Relaxed surfaces of MgO (P63mc)

Miller indices refer to the conventional cell with roughly a = 3.3 Å, c = 5.1 Å. A slab's termination, or an adsorbate's site, needn't be the most stable one. Unless it was free, the lattice is the bulk crystal's, which may come from another functional.

A (10-10) slab (12 Mg and 12 O atoms), relaxed in r2SCAN:
24
Lattice="3.2899 0 0 0 5.0295 0 0 0 29.5152" pbc="T T F"
O 1.645 1.952 7.242
Mg 1.645 0.078 7.37
Mg 0 2.495 8.072
O 0 4.478 8.124
O 0 1.973 10.016
Mg 0 5.025 10.045
Mg 1.645 2.499 10.95
O 1.645 4.489 10.965
O 1.645 1.975 12.857
Mg 1.645 5.019 12.866
Mg 0 2.503 13.804
O 0 4.49 13.811
O 0 1.976 15.705
Mg 0 5.017 15.711
Mg 1.645 2.504 16.649
O 1.645 4.49 16.658
O 1.645 1.974 18.55
Mg 1.645 5.014 18.565
Mg 0 2.51 19.47
O 0 4.488 19.499
O 0 1.963 21.392
Mg 0 5.01 21.444
Mg 1.645 2.593 22.145
O 1.645 4.467 22.273

A (11-20) slab (14 Mg and 14 O atoms), relaxed in r2SCAN:
28
Lattice="5.0295 0 0 0 5.6982 0 0 0 24.1896" pbc="T T F"
O 4.462 1.907 7.19
O 1.947 3.791 7.19
Mg 2.567 2.003 7.29
Mg 0.053 3.696 7.29
Mg 5.014 0.942 8.778
O 1.969 0.951 8.803
O 4.484 4.748 8.803
Mg 2.5 4.757 8.778
O 4.492 1.893 10.447
O 1.978 3.805 10.447
Mg 2.502 1.903 10.456
Mg 5.017 3.796 10.456
Mg 5.018 0.947 12.095
O 1.975 0.951 12.095
O 4.49 4.747 12.095
Mg 2.503 4.751 12.095
Mg 2.502 1.903 13.733
O 4.492 1.893 13.743
O 1.978 3.805 13.743
Mg 5.017 3.796 13.733
Mg 5.014 0.942 15.412
O 1.969 0.951 15.387
O 4.484 4.748 15.387
Mg 2.5 4.757 15.412
Mg 2.567 2.003 16.9
Mg 0.053 3.696 16.9
O 4.462 1.907 17
O 1.947 3.791 17

A (21-30) slab (20 Mg and 20 O atoms), relaxed in r2SCAN:
40
Lattice="5.0295 0 0 0 8.7041 0 0 0 24.3707" pbc="T T F"
O 1.947 6.759 7.19
Mg 0.06 6.683 7.309
O 4.461 4.92 7.583
Mg 2.568 5.036 7.663
O 1.951 1.236 8.28
Mg 0.062 1.192 8.4
Mg 2.489 8.095 8.495
O 4.484 8.069 8.533
Mg 5.018 4.311 9.336
O 1.968 4.321 9.358
Mg 2.502 2.454 9.664
O 4.479 2.461 9.702
O 1.978 7.453 10.347
Mg 5.017 7.44 10.371
Mg 2.5 5.599 10.768
O 4.491 5.586 10.766
O 1.971 1.858 11.475
Mg 5.021 1.857 11.497
Mg 2.499 8.693 11.793
O 4.491 8.688 11.799
O 1.976 4.99 12.572
Mg 5.013 4.985 12.578
Mg 2.506 3.117 12.874
O 4.486 3.116 12.895
O 1.977 8.092 13.605
Mg 5.015 8.079 13.603
Mg 2.503 6.238 14
O 4.493 6.225 14.023
O 1.964 2.513 14.669
Mg 5.017 2.52 14.706
Mg 2.503 0.662 15.035
O 4.482 0.653 15.013
O 1.97 5.609 15.838
Mg 5.003 5.583 15.875
Mg 2.577 3.781 15.971
O 4.466 3.738 16.09
Mg 0.053 8.641 16.708
O 1.946 0.053 16.788
Mg 2.575 6.995 17.061
O 4.462 6.919 17.181
